Relaxed structures: Fm-3m Al(110) on P63/mcm Zr5Si3(10-10)

4 cells of Al(110) on 1 of Zr5Si3(10-10), with [1-10] along [0001]; the film is strained by +0.4% and −1.3% in the plane and +0.5% along its normal. The learned potential PET-MAD placed the film on the substrate, for up to three pairs of terminations. DFT then relaxed up to 6 Å on each side of the interface, with the rest of the substrate held and the rest of the film rigid, and the same atoms of each slab alone.

The interface (Al36Si12Zr20), relaxed in r2SCAN+rVV10:
68
Lattice="5.5519 0 0 0 7.9853 0 0 0 38.4" pbc="T T F"
Si 4.166 0.907 6.606
Zr 1.386 1.825 6.608
Zr 4.159 6.162 6.606
Si 1.383 7.08 6.603
Zr 4.164 2.984 8.262
Zr 1.388 5.001 8.261
Zr 0.001 0 8.879
Zr 2.776 0.001 8.877
Si 1.389 2.439 9.2
Si 4.163 5.546 9.2
Si 4.165 1.565 10.758
Si 1.39 6.419 10.756
Zr 0.001 3.993 11.131
Zr 2.776 3.994 11.13
Zr 1.388 1.014 11.684
Zr 4.164 6.972 11.684
Zr 4.164 2.027 13.44
Si 1.388 3.107 13.44
Si 4.164 4.878 13.44
Zr 1.388 5.958 13.44
Zr 1.388 0.985 15.149
Zr 4.164 7.003 15.148
Zr 0 3.994 15.738
Zr 2.776 3.994 15.738
Si 4.164 1.554 16.15
Si 1.388 6.434 16.15
Si 1.388 2.402 17.545
Si 4.163 5.588 17.544
Zr 0 0.001 18.117
Zr 2.776 0.002 18.117
Zr 4.164 3.066 18.599
Zr 1.388 4.925 18.601
Al 1.388 1.895 20.026
Al 4.164 6.094 20.024
Al 4.164 1.07 20.454
Al 1.388 6.923 20.457
Al 2.776 3.996 21.222
Al 5.551 3.995 21.222
Al 0 0.014 22.341
Al 2.776 0.014 22.341
Al 1.387 2.286 23.078
Al 4.163 2.277 23.149
Al 1.387 5.735 23.137
Al 4.163 5.725 23.062
Al 2.774 4.015 24.795
Al 5.55 4.016 24.795
Al 2.772 0.023 24.895
Al 5.548 0.023 24.895
Al 1.385 2.019 26.248
Al 4.161 2.019 26.248
Al 1.385 6.012 26.248
Al 4.161 6.012 26.248
Al 2.774 0.022 27.693
Al 5.55 0.022 27.693
Al 2.774 4.015 27.693
Al 5.55 4.015 27.693
Al 1.386 2.019 29.067
Al 4.162 2.019 29.067
Al 1.386 6.011 29.067
Al 4.162 6.011 29.067
Al 2.772 0.022 30.542
Al 5.548 0.022 30.542
Al 2.772 4.015 30.542
Al 5.548 4.015 30.542
Al 1.384 2.021 31.869
Al 4.16 2.021 31.869
Al 1.384 6.013 31.869
Al 4.16 6.013 31.869

The strained slab of Fm-3m Al(110) alone (Al36), relaxed in r2SCAN+rVV10:
36
Lattice="5.5519 0 0 0 7.9853 0 0 0 25.6" pbc="T T F"
Al 1.385 2.028 7.152
Al 4.161 2.028 7.152
Al 1.385 6.021 7.152
Al 4.161 6.021 7.152
Al 2.773 0.032 8.448
Al 5.549 0.032 8.448
Al 2.773 4.025 8.448
Al 5.549 4.025 8.448
Al 1.385 2.028 9.923
Al 4.161 2.028 9.923
Al 1.385 6.021 9.923
Al 4.161 6.021 9.923
Al 2.772 0.032 11.32
Al 5.548 0.032 11.32
Al 2.772 4.025 11.32
Al 5.548 4.025 11.32
Al 1.384 2.029 12.791
Al 4.16 2.029 12.791
Al 1.384 6.021 12.791
Al 4.16 6.021 12.791
Al 2.772 0.031 14.235
Al 5.548 0.031 14.235
Al 2.772 4.024 14.235
Al 5.548 4.024 14.235
Al 1.385 2.028 15.61
Al 4.16 2.028 15.61
Al 1.385 6.021 15.61
Al 4.16 6.021 15.61
Al 2.771 0.032 17.084
Al 5.547 0.032 17.084
Al 2.771 4.024 17.084
Al 5.547 4.024 17.084
Al 1.383 2.03 18.412
Al 4.159 2.03 18.412
Al 1.383 6.022 18.412
Al 4.159 6.022 18.412

The interface (Al36Si12Zr20), relaxed in r2SCAN+rVV10:
68
Lattice="5.5519 0 0 0 7.9853 0 0 0 38.4" pbc="T T F"
Zr 4.162 2.934 6.858
Zr 1.386 5.057 6.857
Zr 0.003 0.003 7.289
Zr 2.774 0.003 7.287
Si 1.391 2.45 7.568
Si 4.166 5.539 7.564
Si 4.165 1.529 9.214
Si 1.39 6.458 9.213
Zr 2.776 3.995 9.55
Zr 0 3.994 9.551
Zr 1.387 1.022 10.131
Zr 4.162 6.963 10.13
Zr 4.164 2.027 11.873
Si 1.388 3.107 11.873
Si 4.164 4.878 11.873
Zr 1.388 5.958 11.873
Zr 1.388 1.014 13.629
Zr 4.164 6.972 13.629
Zr 0 3.993 14.185
Zr 2.776 3.993 14.185
Si 4.164 1.576 14.575
Si 1.388 6.409 14.574
Si 1.388 2.424 16.072
Si 4.163 5.56 16.072
Zr 2.775 -0.001 16.452
Zr 5.551 0 16.452
Zr 4.163 3.069 17.108
Zr 1.387 4.915 17.107
Si 4.163 1.012 18.678
Zr 1.387 1.789 18.73
Zr 4.163 6.195 18.73
Si 1.387 6.971 18.678
Al 2.771 3.994 19.892
Al 5.547 3.99 19.892
Al 2.773 7.984 20.578
Al 5.549 7.984 20.579
Al 1.382 2.147 21.649
Al 4.158 5.836 21.648
Al 4.157 2.135 21.662
Al 1.382 5.848 21.663
Al 2.77 3.991 23.16
Al 5.546 3.991 23.16
Al 2.77 7.983 23.196
Al 5.545 7.984 23.196
Al 1.381 1.988 24.563
Al 4.158 1.988 24.571
Al 1.382 5.994 24.571
Al 4.157 5.994 24.563
Al 2.77 3.991 26.035
Al 5.546 3.991 26.035
Al 2.77 7.984 26.035
Al 5.546 7.984 26.035
Al 1.383 1.993 27.48
Al 4.159 1.993 27.48
Al 1.383 5.986 27.48
Al 4.159 5.986 27.48
Al 2.771 3.99 28.854
Al 5.547 3.99 28.854
Al 2.771 7.983 28.854
Al 5.547 7.983 28.854
Al 1.381 1.994 30.329
Al 4.157 1.994 30.329
Al 1.381 5.987 30.329
Al 4.157 5.987 30.329
Al 2.769 -0.001 31.657
Al 5.545 -0.001 31.657
Al 2.769 3.992 31.657
Al 5.545 3.992 31.657

The interface (Al36Si12Zr20), relaxed in r2SCAN+rVV10:
68
Lattice="5.5519 0 0 0 7.9853 0 0 0 38.4" pbc="T T F"
Si 1.388 2.424 6.638
Si 4.164 5.566 6.643
Zr 0.004 0.004 6.996
Zr 2.769 0.005 6.999
Zr 4.163 2.988 7.481
Zr 1.382 5.007 7.475
Si 4.164 0.918 9.254
Zr 1.387 1.976 9.313
Zr 4.162 6.011 9.315
Si 1.386 7.067 9.254
Zr 4.16 2.982 11.029
Zr 1.387 5.004 11.029
Zr 0 0 11.578
Zr 2.776 0 11.578
Si 1.388 2.439 11.964
Si 4.164 5.546 11.964
Si 4.164 1.554 13.498
Si 1.388 6.432 13.498
Zr 0 3.993 13.883
Zr 2.776 3.993 13.883
Zr 4.164 6.964 14.416
Zr 1.388 1.006 14.476
Zr 1.388 5.929 16.095
Zr 4.165 2.067 16.163
Si 4.164 4.887 16.209
Si 1.389 3.116 16.26
Zr 4.167 7.019 17.891
Zr 1.391 1.21 18.252
Zr 0.001 4.121 18.623
Zr 2.777 4.118 18.622
Si 1.392 6.544 18.571
Si 4.168 1.61 18.725
Al 2.834 6.506 20.577
Al 5.505 6.508 20.578
Al 0.027 2.079 20.741
Al 2.76 2.079 20.742
Al 1.394 4.323 21.632
Al 4.17 4.264 21.647
Al 1.394 0.226 22.139
Al 4.17 0.26 22.187
Al 0.003 6.116 23.398
Al 2.791 6.116 23.398
Al 0.021 2.357 23.453
Al 2.773 2.357 23.454
Al 1.397 0.236 24.868
Al 4.173 0.242 24.89
Al 1.398 4.244 24.906
Al 4.174 4.247 24.903
Al 0.01 2.242 26.364
Al 2.786 2.242 26.364
Al 0.01 6.235 26.364
Al 2.786 6.235 26.364
Al 1.399 0.245 27.808
Al 4.175 0.245 27.808
Al 1.399 4.237 27.808
Al 4.175 4.237 27.808
Al 0.011 2.241 29.183
Al 2.787 2.241 29.183
Al 0.011 6.234 29.183
Al 2.787 6.234 29.183
Al 1.397 0.245 30.657
Al 4.173 0.245 30.657
Al 1.397 4.238 30.657
Al 4.173 4.238 30.657
Al 0.009 2.243 31.985
Al 2.785 2.243 31.985
Al 0.009 6.236 31.985
Al 2.785 6.236 31.985
